Relaxed structures from a DFT study of an adlayer of PF3 on Si-terminated Mo3Si(110)

They can include metastable forms and reference structures, such as a clean host or a free molecule. Learned potentials proposed many of the starting structures, and made any amorphous part.

A slab (F18Mo48P6Si24), relaxed in rev-vdW-DF2 with the first 32 atoms held:
96
Lattice="11.9807 0 0 -3.9936 11.2955 0 0 0 22.5" pbc="T T F"
Si 5.99 0 6
Si 9.984 1.412 6
Si 1.997 2.824 6
Si 5.99 4.236 6
Si -1.997 5.648 6
Si 1.997 7.06 6
Si 5.99 8.472 6
Si -1.997 9.884 6
Mo 0.499 0.706 6.865
Mo 3.494 0.706 6.865
Mo -0.499 3.53 6.865
Mo 8.486 3.53 6.865
Mo 4.493 6.354 6.865
Mo 7.488 6.354 6.865
Mo 0.499 9.178 6.865
Mo 3.494 9.178 6.865
Mo 7.987 0.706 7.729
Mo 5.99 2.118 7.729
Mo 3.994 3.53 7.729
Mo 1.997 4.942 7.729
Mo 0 6.354 7.729
Mo -1.997 7.766 7.729
Mo 7.987 9.178 7.729
Mo 5.99 10.589 7.729
Mo 1.498 2.118 8.594
Mo 10.483 2.118 8.594
Mo 6.489 4.942 8.594
Mo 9.485 4.942 8.594
Mo 2.496 7.766 8.594
Mo 5.491 7.766 8.594
Mo -1.498 10.589 8.594
Mo 1.498 10.589 8.594
Si 0.001 0.004 9.427
Si 3.998 1.403 9.447
Si 7.983 2.832 9.447
Si -0.001 4.231 9.426
Si 3.995 5.644 9.438
Si 7.978 7.06 9.432
Si 0.009 8.471 9.432
Si 3.992 9.887 9.438
Mo 9.386 0.657 10.307
Mo 6.532 0.787 10.326
Mo 5.449 3.449 10.326
Mo 2.595 3.578 10.307
Mo 1.444 6.272 10.314
Mo -1.47 6.459 10.299
Mo -2.523 9.072 10.299
Mo 6.544 9.259 10.315
Mo 1.997 0.682 11.146
Mo 0 2.117 11.137
Mo 9.984 3.553 11.145
Mo 5.982 6.349 11.146
Mo 3.993 7.765 11.14
Mo 2.004 9.181 11.147
Mo 7.988 4.965 11.152
Mo -0.001 10.565 11.152
Mo 0.409 4.822 12.02
Mo 7.578 10.708 12.021
Mo 4.373 1.927 12.246
Mo 7.608 2.307 12.247
Mo 3.561 5.044 12.289
Mo 8.371 7.641 12.256
Mo -0.384 7.888 12.257
Mo 4.426 10.485 12.288
Si 9.957 1.316 12.635
Si 2.024 2.918 12.634
Si 1.976 6.996 12.65
Si 6.011 8.535 12.649
Si 6.074 0.076 12.665
Si 5.907 4.159 12.666
Si -1.907 5.755 12.652
Si -2.086 9.774 12.654
P 3.919 1.37 14.553
P 8.066 2.857 14.554
P 8.05 7.469 14.626
P -0.068 8.047 14.627
P 3.504 5.142 14.667
P 4.471 10.374 14.665
F 8.687 4.293 14.79
F -0.661 11.215 14.792
F 6.815 6.606 15.115
F 1.17 8.899 15.127
F 4.075 9.01 15.34
F 2.803 2.112 15.408
F 9.158 2.092 15.417
F 3.9 6.499 15.356
F 4.457 4.229 15.544
F 2.176 4.871 15.47
F 0.17 6.765 15.512
F 7.8 8.745 15.517
F 5.794 10.641 15.478
F 3.509 11.277 15.545
F 9.114 6.784 15.573
F -1.132 8.733 15.575
F 5.007 1.306 15.685
F 6.974 2.953 15.68

A slab (F21Mo48P7Si24), relaxed in rev-vdW-DF2 with the first 32 atoms held:
100
Lattice="11.9807 0 0 -3.9936 11.2955 0 0 0 22.5" pbc="T T F"
Si 5.99 0 6
Si 9.984 1.412 6
Si 1.997 2.824 6
Si 5.99 4.236 6
Si -1.997 5.648 6
Si 1.997 7.06 6
Si 5.99 8.472 6
Si -1.997 9.884 6
Mo 0.499 0.706 6.865
Mo 3.494 0.706 6.865
Mo -0.499 3.53 6.865
Mo 8.486 3.53 6.865
Mo 4.493 6.354 6.865
Mo 7.488 6.354 6.865
Mo 0.499 9.178 6.865
Mo 3.494 9.178 6.865
Mo 7.987 0.706 7.729
Mo 5.99 2.118 7.729
Mo 3.994 3.53 7.729
Mo 1.997 4.942 7.729
Mo 0 6.354 7.729
Mo -1.997 7.766 7.729
Mo 7.987 9.178 7.729
Mo 5.99 10.589 7.729
Mo 1.498 2.118 8.594
Mo 10.483 2.118 8.594
Mo 6.489 4.942 8.594
Mo 9.485 4.942 8.594
Mo 2.496 7.766 8.594
Mo 5.491 7.766 8.594
Mo -1.498 10.589 8.594
Mo 1.498 10.589 8.594
Si 0.002 0.001 9.446
Si 3.995 1.4 9.438
Si 7.987 2.826 9.446
Si -0.002 4.234 9.415
Si 3.994 5.644 9.432
Si 7.976 7.057 9.438
Si -0.004 8.47 9.432
Si 3.992 9.882 9.446
Mo 9.435 0.635 10.315
Mo 6.542 0.779 10.318
Mo 5.45 3.444 10.311
Mo 2.6 3.583 10.302
Mo 1.438 6.269 10.307
Mo -1.482 6.47 10.302
Mo -2.563 9.111 10.311
Mo 6.541 9.251 10.318
Mo 0.015 2.131 11.128
Mo 9.991 3.548 11.128
Mo 5.968 6.34 11.146
Mo 3.979 7.746 11.136
Mo 1.983 9.158 11.137
Mo -0.006 10.564 11.146
Mo 2.004 0.701 11.16
Mo 7.98 4.947 11.16
Mo 0.408 4.813 12.01
Mo 4.389 1.934 12.239
Mo 8.347 7.607 12.239
Mo 4.389 10.443 12.248
Mo 7.615 2.297 12.253
Mo 3.56 5.055 12.295
Mo -0.414 7.866 12.295
Mo 7.614 10.769 12.253
Si 6.065 0.072 12.633
Si 9.925 1.329 12.624
Si 2.046 2.928 12.636
Si 5.901 4.144 12.648
Si -1.915 5.729 12.636
Si 6.034 8.566 12.632
Si -2.053 9.769 12.649
Si 1.943 6.984 12.654
P 11.893 0.094 14.571
P 4.146 1.361 14.569
P 8.105 2.773 14.571
P 7.888 7.186 14.568
P 4.007 9.902 14.554
P 3.483 5.103 14.684
P -0.343 7.809 14.684
F 3.102 8.621 14.672
F 0.321 1.604 14.825
F 9.393 3.662 14.825
F 6.565 6.381 14.892
F -0.167 11.141 14.892
F 2.979 1.944 15.467
F 7.13 3.624 15.478
F 4.405 4.14 15.537
F 2.134 4.824 15.453
F 8.826 6.28 15.467
F -0.155 6.445 15.453
F 3.898 6.41 15.454
F -1.558 8.357 15.537
F 0.75 8.637 15.453
F -2.955 10.754 15.478
F 10.741 0.052 15.642
F 5.312 1.543 15.613
F 8.448 1.673 15.643
F 7.672 8.346 15.613
F 5.109 9.415 15.573
F 3.181 10.778 15.573

A slab (F21Mo48P7Si24), relaxed in rev-vdW-DF2 with the first 32 atoms held:
100
Lattice="11.9807 0 0 -3.9936 11.2955 0 0 0 22.5" pbc="T T F"
Si 5.99 0 6
Si 9.984 1.412 6
Si 1.997 2.824 6
Si 5.99 4.236 6
Si -1.997 5.648 6
Si 1.997 7.06 6
Si 5.99 8.472 6
Si -1.997 9.884 6
Mo 0.499 0.706 6.865
Mo 3.494 0.706 6.865
Mo -0.499 3.53 6.865
Mo 8.486 3.53 6.865
Mo 4.493 6.354 6.865
Mo 7.488 6.354 6.865
Mo 0.499 9.178 6.865
Mo 3.494 9.178 6.865
Mo 7.987 0.706 7.729
Mo 5.99 2.118 7.729
Mo 3.994 3.53 7.729
Mo 1.997 4.942 7.729
Mo 0 6.354 7.729
Mo -1.997 7.766 7.729
Mo 7.987 9.178 7.729
Mo 5.99 10.589 7.729
Mo 1.498 2.118 8.594
Mo 10.483 2.118 8.594
Mo 6.489 4.942 8.594
Mo 9.485 4.942 8.594
Mo 2.496 7.766 8.594
Mo 5.491 7.766 8.594
Mo -1.498 10.589 8.594
Mo 1.498 10.589 8.594
Si 0.002 0.001 9.446
Si 3.995 1.4 9.438
Si 7.987 2.826 9.446
Si -0.002 4.234 9.415
Si 3.994 5.644 9.432
Si 7.976 7.057 9.438
Si -0.003 8.47 9.432
Si 3.992 9.882 9.446
Mo 9.435 0.636 10.315
Mo 6.542 0.779 10.317
Mo 5.45 3.444 10.311
Mo 2.6 3.583 10.302
Mo 1.438 6.27 10.307
Mo -1.483 6.47 10.302
Mo -2.563 9.111 10.311
Mo 6.541 9.251 10.318
Mo 0.015 2.131 11.128
Mo 9.991 3.548 11.128
Mo 5.968 6.34 11.146
Mo 3.98 7.746 11.136
Mo 1.983 9.158 11.136
Mo -0.005 10.564 11.146
Mo 2.005 0.701 11.16
Mo 7.98 4.947 11.16
Mo 0.408 4.814 12.011
Mo 4.39 1.933 12.239
Mo 8.347 7.607 12.239
Mo 4.389 10.443 12.249
Mo 7.615 2.297 12.253
Mo 3.56 5.055 12.295
Mo -0.414 7.865 12.295
Mo 7.615 10.769 12.253
Si 6.066 0.072 12.632
Si 9.925 1.328 12.624
Si 2.046 2.928 12.636
Si 5.9 4.145 12.649
Si -1.915 5.729 12.636
Si 6.034 8.566 12.632
Si -2.053 9.769 12.649
Si 1.944 6.984 12.654
P 11.896 0.095 14.571
P 4.148 1.36 14.568
P 8.105 2.776 14.57
P 7.886 7.188 14.568
P 4.007 9.903 14.554
P 3.48 5.101 14.684
P -0.344 7.805 14.684
F 3.101 8.623 14.671
F 0.321 1.606 14.824
F 9.394 3.663 14.823
F 6.56 6.385 14.892
F -0.161 11.138 14.892
F 2.98 1.94 15.467
F 7.131 3.628 15.476
F 4.403 4.14 15.536
F 2.131 4.821 15.451
F 8.822 6.28 15.467
F -0.158 6.441 15.451
F 3.893 6.409 15.454
F -1.558 8.354 15.536
F 0.751 8.631 15.454
F -2.95 10.757 15.476
F 10.745 0.051 15.643
F 5.314 1.545 15.612
F 8.448 1.676 15.644
F 7.673 8.349 15.613
F 5.109 9.415 15.573
F 3.182 10.78 15.573

A slab (F21Mo48P7Si24), relaxed in rev-vdW-DF2 with the first 32 atoms held:
100
Lattice="11.9807 0 0 -3.9936 11.2955 0 0 0 22.5" pbc="T T F"
Si 5.99 0 6
Si 9.984 1.412 6
Si 1.997 2.824 6
Si 5.99 4.236 6
Si -1.997 5.648 6
Si 1.997 7.06 6
Si 5.99 8.472 6
Si -1.997 9.884 6
Mo 0.499 0.706 6.865
Mo 3.494 0.706 6.865
Mo -0.499 3.53 6.865
Mo 8.486 3.53 6.865
Mo 4.493 6.354 6.865
Mo 7.488 6.354 6.865
Mo 0.499 9.178 6.865
Mo 3.494 9.178 6.865
Mo 7.987 0.706 7.729
Mo 5.99 2.118 7.729
Mo 3.994 3.53 7.729
Mo 1.997 4.942 7.729
Mo 0 6.354 7.729
Mo -1.997 7.766 7.729
Mo 7.987 9.178 7.729
Mo 5.99 10.589 7.729
Mo 1.498 2.118 8.594
Mo 10.483 2.118 8.594
Mo 6.489 4.942 8.594
Mo 9.485 4.942 8.594
Mo 2.496 7.766 8.594
Mo 5.491 7.766 8.594
Mo -1.498 10.589 8.594
Mo 1.498 10.589 8.594
Si 0.001 0.002 9.446
Si 3.997 1.413 9.432
Si 7.999 2.827 9.438
Si 0 4.239 9.432
Si 3.995 5.65 9.415
Si 7.987 7.057 9.446
Si -0.001 8.483 9.438
Si 3.991 9.883 9.446
Mo 9.433 0.632 10.317
Mo 6.557 0.773 10.311
Mo 5.476 3.414 10.302
Mo 2.556 3.614 10.307
Mo 1.393 6.301 10.302
Mo -1.457 6.439 10.311
Mo -2.548 9.105 10.317
Mo 6.539 9.248 10.315
Mo 2.011 0.726 11.136
Mo 0.014 2.138 11.136
Mo 10.006 3.544 11.146
Mo 5.983 6.335 11.128
Mo 3.979 7.753 11.128
Mo 0.005 10.615 11.146
Mo 7.994 4.936 11.16
Mo 1.989 9.182 11.16
Mo 3.585 5.07 12.012
Mo 7.628 2.276 12.239
Mo -0.396 7.95 12.239
Mo 7.591 10.735 12.249
Mo 4.408 2.018 12.295
Mo 0.434 4.828 12.295
Mo 8.359 7.586 12.253
Mo 4.366 10.41 12.253
Si 6.046 0.115 12.649
Si 9.941 1.317 12.632
Si 5.909 4.154 12.635
Si -1.907 5.739 12.648
Si 1.947 6.956 12.636
Si 6.05 8.555 12.624
Si -2.072 9.811 12.632
Si 2.05 2.899 12.655
P 8.091 2.693 14.568
P 7.868 7.105 14.569
P -0.157 8.525 14.569
P 4.078 9.787 14.57
P 7.973 11.275 14.554
F 0.893 1.258 14.673
P 4.34 2.083 14.684
P 0.517 4.783 14.684
F 6.579 6.218 14.821
F 3.674 8.276 14.823
F 9.419 3.491 14.893
F 0.153 10.043 14.894
F 4.16 3.45 15.448
F 1.867 5.066 15.449
F 3.244 1.262 15.459
F 5.554 1.532 15.535
F 0.107 3.476 15.456
F 7.158 3.604 15.467
F -0.406 5.744 15.536
F 8.841 6.25 15.474
F 1.013 7.948 15.467
F 2.948 10.419 15.475
F 10.865 0.468 15.572
F 8.301 1.531 15.611
F 7.526 8.203 15.644
F -1.323 8.335 15.612
F 5.229 9.833 15.643
F -3.185 10.397 15.574

A slab (F24Mo48P8Si24), relaxed in rev-vdW-DF2 with the first 32 atoms held:
104
Lattice="11.9807 0 0 -3.9936 11.2955 0 0 0 22.5" pbc="T T F"
Si 5.99 0 6
Si 9.984 1.412 6
Si 1.997 2.824 6
Si 5.99 4.236 6
Si -1.997 5.648 6
Si 1.997 7.06 6
Si 5.99 8.472 6
Si -1.997 9.884 6
Mo 0.499 0.706 6.865
Mo 3.494 0.706 6.865
Mo -0.499 3.53 6.865
Mo 8.486 3.53 6.865
Mo 4.493 6.354 6.865
Mo 7.488 6.354 6.865
Mo 0.499 9.178 6.865
Mo 3.494 9.178 6.865
Mo 7.987 0.706 7.729
Mo 5.99 2.118 7.729
Mo 3.994 3.53 7.729
Mo 1.997 4.942 7.729
Mo 0 6.354 7.729
Mo -1.997 7.766 7.729
Mo 7.987 9.178 7.729
Mo 5.99 10.589 7.729
Mo 1.498 2.118 8.594
Mo 10.483 2.118 8.594
Mo 6.489 4.942 8.594
Mo 9.485 4.942 8.594
Mo 2.496 7.766 8.594
Mo 5.491 7.766 8.594
Mo -1.498 10.589 8.594
Mo 1.498 10.589 8.594
Si 0 0.001 9.436
Si 3.993 1.413 9.436
Si 7.987 2.825 9.436
Si -0.001 4.236 9.436
Si 3.993 5.649 9.436
Si 7.987 7.06 9.436
Si 0 8.473 9.436
Si 3.993 9.884 9.436
Mo 9.43 0.632 10.311
Mo 6.542 0.782 10.31
Mo 5.437 3.456 10.311
Mo 2.548 3.606 10.31
Mo 1.443 6.28 10.311
Mo -1.445 6.43 10.31
Mo -2.55 9.104 10.311
Mo 6.542 9.254 10.31
Mo 1.995 0.708 11.134
Mo -0.002 2.12 11.134
Mo 9.982 3.532 11.134
Mo 7.985 4.944 11.134
Mo 5.989 6.356 11.134
Mo 3.992 7.768 11.134
Mo 1.995 9.18 11.134
Mo -0.002 10.591 11.134
Mo 4.38 1.965 12.255
Mo 7.596 2.276 12.255
Mo 0.387 4.789 12.255
Mo 3.602 5.1 12.255
Mo 8.374 7.613 12.255
Mo -0.392 7.924 12.255
Mo 4.38 10.437 12.255
Mo 7.595 10.748 12.255
Si 6.052 0.094 12.634
Si 9.917 1.324 12.634
Si 2.059 2.918 12.634
Si 5.923 4.148 12.634
Si -1.935 5.742 12.634
Si 1.93 6.972 12.634
Si 6.052 8.566 12.634
Si -2.064 9.796 12.634
P 4.052 1.508 14.587
P 7.922 2.742 14.586
P 0.057 4.33 14.586
P 3.927 5.565 14.586
P 8.044 7.155 14.586
P -0.067 8.388 14.586
P 4.052 9.98 14.587
P 7.922 11.213 14.586
F 3.149 0.24 14.85
F 0.828 1.193 14.844
F -0.846 3.063 14.847
F 8.814 4.018 14.843
F 7.141 5.889 14.848
F 4.819 6.84 14.846
F 0.826 9.663 14.846
F 3.149 8.714 14.851
F 10.763 0.31 15.582
F 5.202 1.111 15.583
F 8.686 1.794 15.581
F 3.296 2.468 15.578
F 6.769 3.134 15.582
F 1.207 3.932 15.583
F 4.691 4.615 15.582
F -0.699 5.29 15.578
F 2.773 5.956 15.582
F 9.194 6.756 15.583
F 0.696 7.438 15.582
F 7.29 8.116 15.578
F -1.22 8.779 15.582
F 5.202 9.583 15.584
F -3.296 10.264 15.581
F 3.298 10.941 15.579

A slab (F24Mo48P8Si24), relaxed in rev-vdW-DF2 with the first 32 atoms held:
104
Lattice="11.9807 0 0 -3.9936 11.2955 0 0 0 22.5" pbc="T T F"
Si 5.99 0 6
Si 9.984 1.412 6
Si 1.997 2.824 6
Si 5.99 4.236 6
Si -1.997 5.648 6
Si 1.997 7.06 6
Si 5.99 8.472 6
Si -1.997 9.884 6
Mo 0.499 0.706 6.865
Mo 3.494 0.706 6.865
Mo -0.499 3.53 6.865
Mo 8.486 3.53 6.865
Mo 4.493 6.354 6.865
Mo 7.488 6.354 6.865
Mo 0.499 9.178 6.865
Mo 3.494 9.178 6.865
Mo 7.987 0.706 7.729
Mo 5.99 2.118 7.729
Mo 3.994 3.53 7.729
Mo 1.997 4.942 7.729
Mo 0 6.354 7.729
Mo -1.997 7.766 7.729
Mo 7.987 9.178 7.729
Mo 5.99 10.589 7.729
Mo 1.498 2.118 8.594
Mo 10.483 2.118 8.594
Mo 6.489 4.942 8.594
Mo 9.485 4.942 8.594
Mo 2.496 7.766 8.594
Mo 5.491 7.766 8.594
Mo -1.498 10.589 8.594
Mo 1.498 10.589 8.594
Si 0.003 0.005 9.435
Si 3.99 1.408 9.437
Si 7.99 2.829 9.435
Si -0.003 4.232 9.437
Si 3.997 5.653 9.435
Si 7.984 7.055 9.437
Si 0.003 8.476 9.435
Si 3.991 9.879 9.437
Mo 9.43 0.628 10.306
Mo 6.546 0.786 10.305
Mo 5.436 3.452 10.306
Mo 2.552 3.61 10.305
Mo 1.443 6.276 10.306
Mo -1.441 6.434 10.305
Mo -2.551 9.1 10.306
Mo 6.546 9.257 10.305
Mo 1.996 0.705 11.152
Mo -0.001 2.116 11.152
Mo 9.983 3.529 11.152
Mo 7.986 4.94 11.152
Mo 5.989 6.352 11.152
Mo 3.993 7.764 11.152
Mo 1.996 9.176 11.152
Mo -0.001 10.588 11.152
Mo 4.381 1.959 12.251
Mo 7.597 2.272 12.257
Mo 0.387 4.783 12.251
Mo 3.603 5.095 12.257
Mo 8.374 7.607 12.251
Mo -0.39 7.919 12.257
Mo 4.381 10.431 12.251
Mo 7.597 10.743 12.257
Si 6.052 0.087 12.614
Si 9.922 1.324 12.622
Si 2.058 2.911 12.614
Si 5.928 4.148 12.622
Si -1.935 5.734 12.614
Si 1.935 6.972 12.622
Si 6.051 8.558 12.614
Si -2.059 9.796 12.622
P 4.153 1.637 14.621
P 7.774 2.522 14.639
P 0.159 4.461 14.621
P 3.78 5.345 14.639
P 8.146 7.285 14.621
P -0.213 8.17 14.638
P 4.153 10.109 14.621
P 7.773 10.993 14.639
F 4.634 0.296 15.287
F 11.264 1.008 15.346
F 2.728 1.643 15.287
F 9.177 2.484 15.346
F 0.64 3.12 15.287
F 7.271 3.832 15.346
F -1.265 4.467 15.287
F 5.183 5.307 15.346
F 8.628 5.944 15.287
F 3.277 6.656 15.346
F 6.722 7.29 15.287
F 1.19 8.132 15.346
F 4.633 8.768 15.287
F -0.716 9.48 15.346
F 2.729 10.115 15.287
F -2.804 10.955 15.346
F 7.056 1.507 15.607
F 4.841 2.61 15.65
F 3.062 4.33 15.607
F 0.847 5.434 15.65
F -0.931 7.155 15.607
F 8.834 8.257 15.65
F 7.056 9.978 15.607
F 4.841 11.081 15.65
